Relaxed structures from a DFT study of an adlayer of Me-amd on Ru(10-11)

They can include metastable forms and reference structures, such as a clean host or a free molecule. Learned potentials proposed many of the starting structures, and made any amorphous part.

A slab (C4H9N2Ru96), relaxed in rev-vdW-DF2 with the first 48 atoms held:
111
Lattice="12.7002 0 0 -2.2867 12.4927 0 0 0 25" pbc="T T F"
Ru -0.196 1.928 6
Ru 6.154 1.928 6
Ru 1.54 4.01 6
Ru 7.89 4.01 6
Ru 3.275 6.092 6
Ru 9.625 6.092 6
Ru -1.339 8.174 6
Ru 5.011 8.174 6
Ru 0.396 10.256 6
Ru 6.746 10.256 6
Ru 2.132 12.338 6
Ru 8.482 12.338 6
Ru 2.401 1.528 6.343
Ru 8.751 1.528 6.343
Ru 4.136 3.61 6.343
Ru 10.486 3.61 6.343
Ru -0.478 5.692 6.343
Ru 5.872 5.692 6.343
Ru 1.257 7.774 6.343
Ru 7.607 7.774 6.343
Ru 2.993 9.856 6.343
Ru 9.343 9.856 6.343
Ru -1.622 11.938 6.343
Ru 4.728 11.938 6.343
Ru 4.419 1.61 8.058
Ru 10.769 1.61 8.058
Ru -0.196 3.692 8.058
Ru 6.154 3.692 8.058
Ru 1.54 5.774 8.058
Ru 7.89 5.774 8.058
Ru 3.275 7.856 8.058
Ru 9.625 7.856 8.058
Ru -1.339 9.939 8.058
Ru 5.011 9.939 8.058
Ru 0.396 12.021 8.058
Ru 6.746 12.021 8.058
Ru 0.665 1.21 8.401
Ru 7.015 1.21 8.401
Ru 2.401 3.292 8.401
Ru 8.751 3.292 8.401
Ru 4.136 5.374 8.401
Ru 10.486 5.374 8.401
Ru -0.478 7.456 8.401
Ru 5.872 7.456 8.401
Ru 1.257 9.539 8.401
Ru 7.607 9.539 8.401
Ru 2.993 11.621 8.401
Ru 9.343 11.621 8.401
Ru 9.023 1.292 10.147
Ru 1.538 7.549 10.147
Ru 3.27 9.633 10.112
Ru 4.997 11.706 10.112
Ru 2.681 1.294 10.155
Ru 4.411 3.376 10.159
Ru 10.764 3.381 10.154
Ru -0.203 5.46 10.154
Ru 6.146 5.471 10.151
Ru 7.872 7.554 10.161
Ru 9.61 9.626 10.151
Ru -1.342 11.71 10.159
Ru 5.277 0.899 10.477
Ru 11.626 0.9 10.48
Ru 0.663 2.976 10.483
Ru 7.005 2.993 10.476
Ru 2.393 5.059 10.48
Ru 8.739 5.075 10.479
Ru 4.132 7.144 10.491
Ru 10.466 7.147 10.479
Ru -0.498 9.227 10.476
Ru 5.851 9.238 10.492
Ru 1.251 11.304 10.478
Ru 7.601 11.306 10.491
Ru 7.329 0.935 12.135
Ru 0.974 0.955 12.148
Ru 2.707 3.034 12.148
Ru 9.045 3.043 12.137
Ru 4.439 5.101 12.136
Ru 10.79 5.121 12.144
Ru -0.18 7.212 12.137
Ru 1.585 9.28 12.135
Ru 3.3 11.365 12.13
Ru 9.666 11.372 12.136
Ru 6.173 7.21 12.196
Ru 7.902 9.286 12.196
Ru 3.545 0.574 12.426
Ru 9.9 0.61 12.415
Ru 5.285 2.651 12.429
Ru 11.624 2.663 12.428
Ru 0.657 4.744 12.428
Ru 7.02 4.728 12.423
Ru 2.367 6.809 12.415
Ru 8.769 6.806 12.434
Ru 10.497 8.9 12.422
Ru -0.472 10.981 12.429
Ru 4.088 8.898 12.553
Ru 5.868 11.036 12.552
N 5.382 8.042 13.952
N 6.936 9.912 13.95
C 5.659 9.392 14.29
H 4.631 6.193 14.592
H 8.621 10.978 14.592
C 4.911 7.16 15.035
C 7.72 10.529 15.035
H 3.905 9.706 15.508
C 4.971 9.966 15.513
H 5.037 11.061 15.506
H 4.035 7.569 15.561
H 7.163 11.316 15.564
H 5.731 6.995 15.755
H 8.031 9.749 15.752
H 5.423 9.59 16.449

A slab (C4H9N2Ru96), relaxed in rev-vdW-DF2 with the first 48 atoms held:
111
Lattice="12.7002 0 0 -2.2867 12.4927 0 0 0 25" pbc="T T F"
Ru -0.196 1.928 6
Ru 6.154 1.928 6
Ru 1.54 4.01 6
Ru 7.89 4.01 6
Ru 3.275 6.092 6
Ru 9.625 6.092 6
Ru -1.339 8.174 6
Ru 5.011 8.174 6
Ru 0.396 10.256 6
Ru 6.746 10.256 6
Ru 2.132 12.338 6
Ru 8.482 12.338 6
Ru 2.401 1.528 6.343
Ru 8.751 1.528 6.343
Ru 4.136 3.61 6.343
Ru 10.486 3.61 6.343
Ru -0.478 5.692 6.343
Ru 5.872 5.692 6.343
Ru 1.257 7.774 6.343
Ru 7.607 7.774 6.343
Ru 2.993 9.856 6.343
Ru 9.343 9.856 6.343
Ru -1.622 11.938 6.343
Ru 4.728 11.938 6.343
Ru 4.419 1.61 8.058
Ru 10.769 1.61 8.058
Ru -0.196 3.692 8.058
Ru 6.154 3.692 8.058
Ru 1.54 5.774 8.058
Ru 7.89 5.774 8.058
Ru 3.275 7.856 8.058
Ru 9.625 7.856 8.058
Ru -1.339 9.939 8.058
Ru 5.011 9.939 8.058
Ru 0.396 12.021 8.058
Ru 6.746 12.021 8.058
Ru 0.665 1.21 8.401
Ru 7.015 1.21 8.401
Ru 2.401 3.292 8.401
Ru 8.751 3.292 8.401
Ru 4.136 5.374 8.401
Ru 10.486 5.374 8.401
Ru -0.478 7.456 8.401
Ru 5.872 7.456 8.401
Ru 1.257 9.539 8.401
Ru 7.607 9.539 8.401
Ru 2.993 11.621 8.401
Ru 9.343 11.621 8.401
Ru 2.682 1.3 10.149
Ru 4.417 3.386 10.113
Ru 6.142 5.458 10.111
Ru 7.882 7.539 10.148
Ru 9.02 1.304 10.152
Ru 10.744 3.378 10.161
Ru -0.201 5.465 10.159
Ru 1.538 7.539 10.157
Ru 3.266 9.624 10.158
Ru 9.622 9.626 10.153
Ru -1.345 11.706 10.153
Ru 5.002 11.723 10.158
Ru 5.274 0.902 10.495
Ru 11.613 0.901 10.474
Ru 0.647 2.981 10.478
Ru 7.003 2.987 10.496
Ru 2.394 5.057 10.476
Ru 8.739 5.061 10.497
Ru 4.133 7.145 10.476
Ru 10.483 7.145 10.482
Ru -0.48 9.222 10.484
Ru 5.863 9.237 10.477
Ru 1.251 11.305 10.482
Ru 7.596 11.318 10.474
Ru 0.959 0.966 12.139
Ru 2.729 3.032 12.136
Ru 4.461 5.103 12.134
Ru 10.809 5.127 12.138
Ru 6.184 7.186 12.135
Ru 7.901 9.296 12.138
Ru 3.294 11.349 12.138
Ru 9.65 11.366 12.139
Ru 7.303 0.948 12.215
Ru 9.06 3.052 12.233
Ru -0.168 7.203 12.151
Ru 1.562 9.279 12.15
Ru 9.928 0.543 12.422
Ru 3.506 0.564 12.419
Ru 11.648 2.657 12.425
Ru 0.673 4.738 12.425
Ru 2.409 6.814 12.424
Ru 8.754 6.863 12.417
Ru 4.138 8.897 12.424
Ru 10.48 8.91 12.428
Ru -0.484 10.992 12.428
Ru 5.874 10.968 12.424
Ru 5.248 2.674 12.525
Ru 6.988 4.779 12.519
N 6.538 1.831 13.972
N 8.062 3.712 13.98
C 7.806 2.365 14.265
H 4.962 0.624 14.639
H 8.95 5.497 14.623
C 5.917 1.006 15.028
C 8.772 4.486 15.019
H 6.535 0.139 15.306
H 8.557 0.611 15.277
H 9.67 1.986 15.29
H 9.748 4.051 15.278
C 8.614 1.702 15.36
H 5.718 1.627 15.918
H 8.14 4.562 15.92
H 8.239 1.995 16.358

A slab (C4H9N2Ru96), relaxed in rev-vdW-DF2 with the first 48 atoms held:
111
Lattice="12.7002 0 0 -2.2867 12.4927 0 0 0 25" pbc="T T F"
Ru -0.196 1.928 6
Ru 6.154 1.928 6
Ru 1.54 4.01 6
Ru 7.89 4.01 6
Ru 3.275 6.092 6
Ru 9.625 6.092 6
Ru -1.339 8.174 6
Ru 5.011 8.174 6
Ru 0.396 10.256 6
Ru 6.746 10.256 6
Ru 2.132 12.338 6
Ru 8.482 12.338 6
Ru 2.401 1.528 6.343
Ru 8.751 1.528 6.343
Ru 4.136 3.61 6.343
Ru 10.486 3.61 6.343
Ru -0.478 5.692 6.343
Ru 5.872 5.692 6.343
Ru 1.257 7.774 6.343
Ru 7.607 7.774 6.343
Ru 2.993 9.856 6.343
Ru 9.343 9.856 6.343
Ru -1.622 11.938 6.343
Ru 4.728 11.938 6.343
Ru 4.419 1.61 8.058
Ru 10.769 1.61 8.058
Ru -0.196 3.692 8.058
Ru 6.154 3.692 8.058
Ru 1.54 5.774 8.058
Ru 7.89 5.774 8.058
Ru 3.275 7.856 8.058
Ru 9.625 7.856 8.058
Ru -1.339 9.939 8.058
Ru 5.011 9.939 8.058
Ru 0.396 12.021 8.058
Ru 6.746 12.021 8.058
Ru 0.665 1.21 8.401
Ru 7.015 1.21 8.401
Ru 2.401 3.292 8.401
Ru 8.751 3.292 8.401
Ru 4.136 5.374 8.401
Ru 10.486 5.374 8.401
Ru -0.478 7.456 8.401
Ru 5.872 7.456 8.401
Ru 1.257 9.539 8.401
Ru 7.607 9.539 8.401
Ru 2.993 11.621 8.401
Ru 9.343 11.621 8.401
Ru -0.198 5.464 10.148
Ru 1.537 7.55 10.111
Ru 3.264 9.621 10.112
Ru 5.003 11.703 10.148
Ru 2.674 1.296 10.158
Ru 9.029 1.297 10.153
Ru 4.411 3.397 10.16
Ru 10.763 3.377 10.153
Ru 6.14 5.468 10.152
Ru 7.867 7.543 10.159
Ru 9.621 9.629 10.158
Ru -1.34 11.704 10.157
Ru 5.27 0.909 10.478
Ru 11.628 0.894 10.484
Ru 0.659 2.976 10.482
Ru 7.004 2.989 10.474
Ru 2.394 5.067 10.496
Ru 8.734 5.065 10.474
Ru 4.123 7.149 10.496
Ru 10.469 7.145 10.477
Ru -0.485 9.223 10.476
Ru 5.861 9.225 10.496
Ru 1.255 11.309 10.476
Ru 7.604 11.309 10.482
Ru 7.308 0.966 12.139
Ru 2.702 3.02 12.138
Ru 9.057 3.037 12.139
Ru 10.779 5.13 12.138
Ru -0.154 7.198 12.135
Ru 1.583 9.268 12.134
Ru 7.929 9.291 12.138
Ru 3.307 11.346 12.136
Ru 0.97 0.95 12.151
Ru 4.426 5.113 12.227
Ru 6.181 7.219 12.22
Ru 9.653 11.368 12.15
Ru 3.546 0.568 12.424
Ru 9.887 0.58 12.428
Ru 5.283 2.639 12.425
Ru 11.623 2.663 12.428
Ru 0.625 4.728 12.417
Ru 7.051 4.71 12.422
Ru 8.768 6.822 12.424
Ru 10.493 8.903 12.424
Ru -0.47 10.978 12.424
Ru 5.876 11.025 12.418
Ru 2.36 6.84 12.521
Ru 4.112 8.935 12.523
N 3.618 5.984 13.978
N 5.177 7.833 13.975
C 4.892 6.49 14.268
H 2.024 4.791 14.631
H 6.077 9.607 14.634
C 2.986 5.151 15.023
C 5.881 8.599 15.026
H 3.591 4.269 15.283
H 5.611 4.728 15.291
H 6.754 6.079 15.283
H 6.849 8.152 15.297
C 5.692 5.819 15.363
H 2.801 5.761 15.923
H 5.239 8.68 15.919
H 5.331 6.13 16.36

A slab (C4H9N2Ru96), relaxed in rev-vdW-DF2 with the first 48 atoms held:
111
Lattice="12.7002 0 0 -2.2867 12.4927 0 0 0 25" pbc="T T F"
Ru -0.196 1.928 6
Ru 6.154 1.928 6
Ru 1.54 4.01 6
Ru 7.89 4.01 6
Ru 3.275 6.092 6
Ru 9.625 6.092 6
Ru -1.339 8.174 6
Ru 5.011 8.174 6
Ru 0.396 10.256 6
Ru 6.746 10.256 6
Ru 2.132 12.338 6
Ru 8.482 12.338 6
Ru 2.401 1.528 6.343
Ru 8.751 1.528 6.343
Ru 4.136 3.61 6.343
Ru 10.486 3.61 6.343
Ru -0.478 5.692 6.343
Ru 5.872 5.692 6.343
Ru 1.257 7.774 6.343
Ru 7.607 7.774 6.343
Ru 2.993 9.856 6.343
Ru 9.343 9.856 6.343
Ru -1.622 11.938 6.343
Ru 4.728 11.938 6.343
Ru 4.419 1.61 8.058
Ru 10.769 1.61 8.058
Ru -0.196 3.692 8.058
Ru 6.154 3.692 8.058
Ru 1.54 5.774 8.058
Ru 7.89 5.774 8.058
Ru 3.275 7.856 8.058
Ru 9.625 7.856 8.058
Ru -1.339 9.939 8.058
Ru 5.011 9.939 8.058
Ru 0.396 12.021 8.058
Ru 6.746 12.021 8.058
Ru 0.665 1.21 8.401
Ru 7.015 1.21 8.401
Ru 2.401 3.292 8.401
Ru 8.751 3.292 8.401
Ru 4.136 5.374 8.401
Ru 10.486 5.374 8.401
Ru -0.478 7.456 8.401
Ru 5.872 7.456 8.401
Ru 1.257 9.539 8.401
Ru 7.607 9.539 8.401
Ru 2.993 11.621 8.401
Ru 9.343 11.621 8.401
Ru 9.021 1.299 10.147
Ru -0.197 5.458 10.144
Ru 3.266 9.632 10.147
Ru 5.002 11.71 10.146
Ru 2.679 1.297 10.153
Ru 4.413 3.377 10.152
Ru 10.763 3.382 10.154
Ru 6.146 5.466 10.155
Ru 1.531 7.543 10.155
Ru 7.885 7.545 10.163
Ru 9.621 9.625 10.162
Ru -1.351 11.709 10.155
Ru 5.271 0.9 10.479
Ru 11.62 0.9 10.478
Ru 0.661 2.974 10.481
Ru 7.011 2.983 10.48
Ru 2.4 5.06 10.481
Ru 8.741 5.071 10.484
Ru 4.125 7.147 10.478
Ru 10.472 7.152 10.477
Ru -0.493 9.227 10.483
Ru 5.891 9.22 10.49
Ru 1.247 11.306 10.481
Ru 7.611 11.285 10.492
Ru 0.967 0.958 12.145
Ru 7.31 0.974 12.143
Ru 2.703 3.04 12.146
Ru 9.052 3.044 12.144
Ru 4.438 5.123 12.146
Ru 10.8 5.103 12.129
Ru -0.157 7.199 12.129
Ru 6.157 7.192 12.144
Ru 1.556 9.288 12.145
Ru 3.28 11.373 12.143
Ru 9.654 11.386 12.147
Ru 7.877 9.314 12.218
Ru 3.534 0.58 12.429
Ru 9.886 0.592 12.413
Ru 5.272 2.666 12.428
Ru 11.623 2.656 12.428
Ru 0.666 4.738 12.418
Ru 7.004 4.744 12.424
Ru 2.401 6.828 12.428
Ru 4.119 8.909 12.414
Ru -0.487 10.993 12.425
Ru 5.838 11.013 12.408
Ru 8.77 6.782 12.477
Ru 10.514 8.891 12.475
N 9.684 7.813 14.195
H 11.426 6.643 14.325
N 7.897 9.29 14.29
H 6.647 10.969 14.457
C 8.688 8.447 14.919
C 10.656 7.048 15.002
C 6.894 10.043 15.028
H 5.968 9.461 15.171
H 10.189 6.19 15.512
H 11.158 7.696 15.739
H 7.27 10.403 15.998
C 8.53 8.136 16.381
H 8.587 7.051 16.54
H 7.57 8.484 16.77
H 9.338 8.595 16.973

A slab (C4H9N2Ru96), relaxed in rev-vdW-DF2 with the first 48 atoms held:
111
Lattice="12.7002 0 0 -2.2867 12.4927 0 0 0 25" pbc="T T F"
Ru -0.196 1.928 6
Ru 6.154 1.928 6
Ru 1.54 4.01 6
Ru 7.89 4.01 6
Ru 3.275 6.092 6
Ru 9.625 6.092 6
Ru -1.339 8.174 6
Ru 5.011 8.174 6
Ru 0.396 10.256 6
Ru 6.746 10.256 6
Ru 2.132 12.338 6
Ru 8.482 12.338 6
Ru 2.401 1.528 6.343
Ru 8.751 1.528 6.343
Ru 4.136 3.61 6.343
Ru 10.486 3.61 6.343
Ru -0.478 5.692 6.343
Ru 5.872 5.692 6.343
Ru 1.257 7.774 6.343
Ru 7.607 7.774 6.343
Ru 2.993 9.856 6.343
Ru 9.343 9.856 6.343
Ru -1.622 11.938 6.343
Ru 4.728 11.938 6.343
Ru 4.419 1.61 8.058
Ru 10.769 1.61 8.058
Ru -0.196 3.692 8.058
Ru 6.154 3.692 8.058
Ru 1.54 5.774 8.058
Ru 7.89 5.774 8.058
Ru 3.275 7.856 8.058
Ru 9.625 7.856 8.058
Ru -1.339 9.939 8.058
Ru 5.011 9.939 8.058
Ru 0.396 12.021 8.058
Ru 6.746 12.021 8.058
Ru 0.665 1.21 8.401
Ru 7.015 1.21 8.401
Ru 2.401 3.292 8.401
Ru 8.751 3.292 8.401
Ru 4.136 5.374 8.401
Ru 10.486 5.374 8.401
Ru -0.478 7.456 8.401
Ru 5.872 7.456 8.401
Ru 1.257 9.539 8.401
Ru 7.607 9.539 8.401
Ru 2.993 11.621 8.401
Ru 9.343 11.621 8.401
Ru 9.026 1.296 10.133
Ru 5.006 11.709 10.133
Ru 2.682 1.298 10.153
Ru 4.415 3.378 10.154
Ru 10.764 3.375 10.151
Ru -0.2 5.461 10.152
Ru 6.149 5.457 10.153
Ru 1.535 7.542 10.152
Ru 7.884 7.543 10.154
Ru 3.274 9.625 10.151
Ru 9.619 9.626 10.152
Ru -1.344 11.708 10.154
Ru 5.282 0.888 10.477
Ru 11.613 0.896 10.493
Ru 0.661 2.979 10.483
Ru 7.02 2.973 10.477
Ru 2.397 5.06 10.482
Ru 8.747 5.061 10.48
Ru 4.131 7.142 10.483
Ru 10.481 7.144 10.48
Ru -0.485 9.225 10.48
Ru 5.866 9.237 10.493
Ru 1.252 11.306 10.479
Ru 7.582 11.324 10.511
Ru 0.975 0.954 12.143
Ru 7.322 0.955 12.128
Ru 2.712 3.036 12.147
Ru 9.064 3.033 12.134
Ru 4.445 5.114 12.147
Ru 10.789 5.126 12.143
Ru -0.173 7.202 12.144
Ru 6.179 7.197 12.143
Ru 1.556 9.286 12.143
Ru 7.925 9.274 12.14
Ru 3.304 11.359 12.134
Ru 9.66 11.356 12.14
Ru 3.549 0.573 12.426
Ru 5.288 2.65 12.424
Ru 11.64 2.677 12.425
Ru 0.662 4.745 12.425
Ru 7.018 4.734 12.426
Ru 2.394 6.823 12.425
Ru 8.747 6.818 12.427
Ru 4.118 8.889 12.425
Ru 10.484 8.905 12.426
Ru -0.476 10.99 12.427
Ru 9.91 0.557 12.528
Ru 5.892 10.973 12.528
N 10.013 0.224 14.533
N 6.235 10.935 14.533
H 11.019 2.054 14.731
H 4.609 9.626 14.732
C 7.104 11.723 15.186
C 10.878 1.121 15.304
C 5.502 9.929 15.306
H 11.874 0.678 15.472
H 6.113 9.026 15.478
H 10.427 1.403 16.268
H 5.143 10.327 16.268
C 7.409 11.468 16.642
H 7.3 10.406 16.883
H 8.437 11.761 16.883
H 6.733 12.035 17.303

A slab (C8H18N4Ru96), relaxed in rev-vdW-DF2 with the first 48 atoms held:
126
Lattice="12.7002 0 0 -2.2867 12.4927 0 0 0 25" pbc="T T F"
Ru -0.196 1.928 6
Ru 6.154 1.928 6
Ru 1.54 4.01 6
Ru 7.89 4.01 6
Ru 3.275 6.092 6
Ru 9.625 6.092 6
Ru -1.339 8.174 6
Ru 5.011 8.174 6
Ru 0.396 10.256 6
Ru 6.746 10.256 6
Ru 2.132 12.338 6
Ru 8.482 12.338 6
Ru 2.401 1.528 6.343
Ru 8.751 1.528 6.343
Ru 4.136 3.61 6.343
Ru 10.486 3.61 6.343
Ru -0.478 5.692 6.343
Ru 5.872 5.692 6.343
Ru 1.257 7.774 6.343
Ru 7.607 7.774 6.343
Ru 2.993 9.856 6.343
Ru 9.343 9.856 6.343
Ru -1.622 11.938 6.343
Ru 4.728 11.938 6.343
Ru 4.419 1.61 8.058
Ru 10.769 1.61 8.058
Ru -0.196 3.692 8.058
Ru 6.154 3.692 8.058
Ru 1.54 5.774 8.058
Ru 7.89 5.774 8.058
Ru 3.275 7.856 8.058
Ru 9.625 7.856 8.058
Ru -1.339 9.939 8.058
Ru 5.011 9.939 8.058
Ru 0.396 12.021 8.058
Ru 6.746 12.021 8.058
Ru 0.665 1.21 8.401
Ru 7.015 1.21 8.401
Ru 2.401 3.292 8.401
Ru 8.751 3.292 8.401
Ru 4.136 5.374 8.401
Ru 10.486 5.374 8.401
Ru -0.478 7.456 8.401
Ru 5.872 7.456 8.401
Ru 1.257 9.539 8.401
Ru 7.607 9.539 8.401
Ru 2.993 11.621 8.401
Ru 9.343 11.621 8.401
Ru 2.686 1.295 10.146
Ru 4.411 3.385 10.11
Ru 6.144 5.462 10.124
Ru 1.544 7.545 10.147
Ru 3.272 9.628 10.117
Ru 4.996 11.713 10.113
Ru 9.009 1.299 10.154
Ru 10.758 3.379 10.151
Ru -0.199 5.462 10.158
Ru 7.865 7.545 10.154
Ru 9.611 9.627 10.151
Ru -1.341 11.706 10.158
Ru 5.284 0.901 10.491
Ru 11.614 0.899 10.476
Ru 0.65 2.975 10.475
Ru 6.992 3.004 10.487
Ru 2.392 5.054 10.472
Ru 8.743 5.071 10.486
Ru 4.141 7.14 10.491
Ru 10.47 7.148 10.476
Ru -0.493 9.223 10.476
Ru 5.847 9.25 10.487
Ru 1.251 11.298 10.475
Ru 7.594 11.315 10.489
Ru 0.972 0.958 12.138
Ru 2.725 3.024 12.135
Ru 4.443 5.085 12.12
Ru 10.818 5.121 12.131
Ru -0.171 7.209 12.139
Ru 1.591 9.274 12.138
Ru 3.303 11.341 12.122
Ru 9.671 11.366 12.134
Ru 7.329 0.955 12.193
Ru 9.063 3.035 12.176
Ru 6.187 7.179 12.192
Ru 7.903 9.279 12.184
Ru 3.519 0.554 12.412
Ru 9.924 0.586 12.419
Ru 11.653 2.649 12.424
Ru 0.676 4.734 12.428
Ru 2.377 6.802 12.412
Ru 8.779 6.832 12.419
Ru 10.499 8.896 12.422
Ru -0.47 10.978 12.43
Ru 5.228 2.634 12.531
Ru 4.102 8.886 12.549
Ru 7.037 4.749 12.578
Ru 5.888 11.023 12.553
N 6.547 1.868 13.94
N 8.185 3.67 13.961
N 5.381 8.028 13.95
N 6.949 9.889 13.95
C 6.896 3.207 14.296
C 5.673 9.374 14.292
H 5.787 0.035 14.593
H 9.902 4.713 14.557
H 4.606 6.191 14.574
H 8.661 10.909 14.593
C 6.073 1.002 15.032
C 8.991 4.301 15.018
C 4.863 7.163 15.021
C 7.744 10.493 15.033
H 5.169 3.572 15.537
C 6.25 3.764 15.549
H 8.46 5.121 15.525
H 3.958 7.571 15.496
H 3.934 9.708 15.527
C 5.008 9.931 15.536
H 7.208 11.305 15.547
H 5.196 1.415 15.553
H 6.391 4.848 15.599
H 5.117 11.02 15.566
H 6.889 0.844 15.762
H 9.287 3.538 15.759
H 5.643 7.016 15.789
H 8.025 9.714 15.765
H 6.681 3.317 16.463
H 5.45 9.512 16.458

A slab (C8H18N4Ru96), relaxed in rev-vdW-DF2 with the first 48 atoms held:
126
Lattice="12.7002 0 0 -2.2867 12.4927 0 0 0 25" pbc="T T F"
Ru -0.196 1.928 6
Ru 6.154 1.928 6
Ru 1.54 4.01 6
Ru 7.89 4.01 6
Ru 3.275 6.092 6
Ru 9.625 6.092 6
Ru -1.339 8.174 6
Ru 5.011 8.174 6
Ru 0.396 10.256 6
Ru 6.746 10.256 6
Ru 2.132 12.338 6
Ru 8.482 12.338 6
Ru 2.401 1.528 6.343
Ru 8.751 1.528 6.343
Ru 4.136 3.61 6.343
Ru 10.486 3.61 6.343
Ru -0.478 5.692 6.343
Ru 5.872 5.692 6.343
Ru 1.257 7.774 6.343
Ru 7.607 7.774 6.343
Ru 2.993 9.856 6.343
Ru 9.343 9.856 6.343
Ru -1.622 11.938 6.343
Ru 4.728 11.938 6.343
Ru 4.419 1.61 8.058
Ru 10.769 1.61 8.058
Ru -0.196 3.692 8.058
Ru 6.154 3.692 8.058
Ru 1.54 5.774 8.058
Ru 7.89 5.774 8.058
Ru 3.275 7.856 8.058
Ru 9.625 7.856 8.058
Ru -1.339 9.939 8.058
Ru 5.011 9.939 8.058
Ru 0.396 12.021 8.058
Ru 6.746 12.021 8.058
Ru 0.665 1.21 8.401
Ru 7.015 1.21 8.401
Ru 2.401 3.292 8.401
Ru 8.751 3.292 8.401
Ru 4.136 5.374 8.401
Ru 10.486 5.374 8.401
Ru -0.478 7.456 8.401
Ru 5.872 7.456 8.401
Ru 1.257 9.539 8.401
Ru 7.607 9.539 8.401
Ru 2.993 11.621 8.401
Ru 9.343 11.621 8.401
Ru 2.673 1.304 10.141
Ru -0.208 5.476 10.109
Ru 3.249 9.619 10.145
Ru 9.63 9.63 10.115
Ru -1.355 11.704 10.11
Ru 9.03 1.289 10.153
Ru 4.403 3.388 10.161
Ru 10.767 3.378 10.151
Ru 6.144 5.46 10.15
Ru 1.521 7.545 10.151
Ru 7.89 7.555 10.151
Ru 5.009 11.71 10.158
Ru 5.272 0.91 10.477
Ru 11.627 0.897 10.472
Ru 0.665 2.998 10.489
Ru 7.003 2.976 10.478
Ru 2.378 5.085 10.496
Ru 8.73 5.06 10.47
Ru 4.123 7.146 10.481
Ru 10.48 7.135 10.477
Ru -0.489 9.233 10.497
Ru 5.853 9.232 10.474
Ru 1.241 11.315 10.488
Ru 7.606 11.301 10.48
Ru 0.982 0.926 12.127
Ru 7.33 0.947 12.148
Ru 9.051 3.033 12.137
Ru 10.8 5.083 12.123
Ru 6.196 7.22 12.12
Ru 7.952 9.284 12.139
Ru 3.303 11.373 12.131
Ru 9.662 11.365 12.129
Ru 2.704 3.066 12.197
Ru 4.471 5.112 12.181
Ru -0.191 7.186 12.172
Ru 1.551 9.257 12.206
Ru 3.562 0.606 12.406
Ru 9.895 0.569 12.428
Ru 5.306 2.636 12.435
Ru 11.605 2.624 12.416
Ru 7.046 4.734 12.423
Ru 8.732 6.805 12.409
Ru 4.144 8.929 12.407
Ru 5.874 10.976 12.43
Ru 0.605 4.691 12.522
Ru -0.462 11.043 12.537
Ru 2.428 6.81 12.584
Ru 10.466 8.899 12.557
N 1.964 4.005 13.94
N 0.517 9.864 13.948
N 3.634 5.785 13.966
N -1.006 7.967 13.971
C 2.333 5.35 14.286
C -0.758 9.319 14.293
H 5.332 6.873 14.543
H 1.299 2.149 14.645
H 10.976 6.108 14.616
H 2.226 10.865 14.63
C 4.439 6.431 15.012
C 11.072 7.13 15.013
C 1.59 3.123 15.061
C 1.304 10.441 15.053
H 10.069 7.487 15.292
C 1.686 5.92 15.531
H 1.741 7.018 15.523
H 3.89 7.23 15.533
H 10.192 9.637 15.519
C -1.443 9.899 15.516
H -1.381 10.995 15.497
H 0.742 3.518 15.643
H 0.627 5.641 15.555
H 0.764 11.239 15.584
H 2.459 2.98 15.728
H 4.768 5.671 15.742
H 1.577 9.646 15.772
H -0.993 7.113 15.916
H 2.168 5.55 16.454
H -0.987 9.534 16.454
